Relaxed crystal structures

LiPtO2 (Pmmm), relaxed in r2SCAN:
{"group": "Pmmm", "cell": {"a": 3.068, "b": 2.755, "c": 5.32}, "sites": [["Pt", "1a", 0, 0, 0], ["Li", "1h", 0.5, 0.5, 0.5], ["O", "2s", 0.5, 0, 0.2392]]}

CuPtO2 (C2/m), relaxed in r2SCAN:
{"group": "C2/m", "cell": {"a": 6.302, "b": 3.1, "c": 5.76, "beta": 108.27}, "sites": [["Pt", "2a", 0, 0, 0], ["Cu", "2d", 0, 0.5, 0.5], ["O", "4i", 0.3985, 0, 0.1686]]}

LiPtO2 (C2/m), relaxed in r2SCAN:
{"group": "C2/m", "cell": {"a": 10.302, "b": 3.002, "c": 5.505, "beta": 88.03}, "sites": [["Li", "2a", 0, 0, 0], ["Li", "2d", 0, 0.5, 0.5], ["Pt", "4i", 0.2776, 0, 0.2523], ["O", "4i", 0.095, 0, 0.6953], ["O", "4i", 0.3452, 0, 0.8363]]}

PtOsO4 (Cmmm), relaxed in r2SCAN:
{"group": "Cmmm", "cell": {"a": 6.413, "b": 6.389, "c": 3.18}, "sites": [["Os", "2a", 0, 0, 0], ["Pt", "2c", 0.5, 0, 0.5], ["O", "4g", 0.3047, 0, 0], ["O", "4j", 0, 0.1864, 0.5]]}

KPtO3 (Pm-3m), relaxed in r2SCAN:
{"group": "Pm-3m", "cell": {"a": 3.971}, "sites": [["K", "1a", 0, 0, 0], ["Pt", "1b", 0.5, 0.5, 0.5], ["O", "3c", 0, 0.5, 0.5]]}

PtRhO2 (R-3m), relaxed in PBEsol:
{"group": "R-3m", "cell": {"a": 2.978, "c": 18.205}, "sites": [["Rh", "3a", 0, 0, 0], ["Pt", "3b", 0, 0, 0.5], ["O", "6c", 0, 0, 0.391]]}

PtAuO4 (Cmmm), relaxed in r2SCAN:
{"group": "Cmmm", "cell": {"a": 6.408, "b": 6.459, "c": 3.296}, "sites": [["Au", "2a", 0, 0, 0], ["Pt", "2c", 0.5, 0, 0.5], ["O", "4g", 0.3137, 0, 0], ["O", "4j", 0, 0.1937, 0.5]]}

PtIrO4 (Cmmm), relaxed in PBEsol:
{"group": "Cmmm", "cell": {"a": 6.374, "b": 6.343, "c": 3.174}, "sites": [["Ir", "2a", 0, 0, 0], ["Pt", "2c", 0.5, 0, 0.5], ["O", "4g", 0.3063, 0, 0], ["O", "4j", 0, 0.1886, 0.5]]}

PtOsO4 (Cmmm), relaxed in PBEsol:
{"group": "Cmmm", "cell": {"a": 6.34, "b": 6.348, "c": 3.21}, "sites": [["Os", "2a", 0, 0, 0], ["Pt", "2c", 0.5, 0, 0.5], ["O", "4g", 0.2996, 0, 0], ["O", "4j", 0, 0.186, 0.5]]}
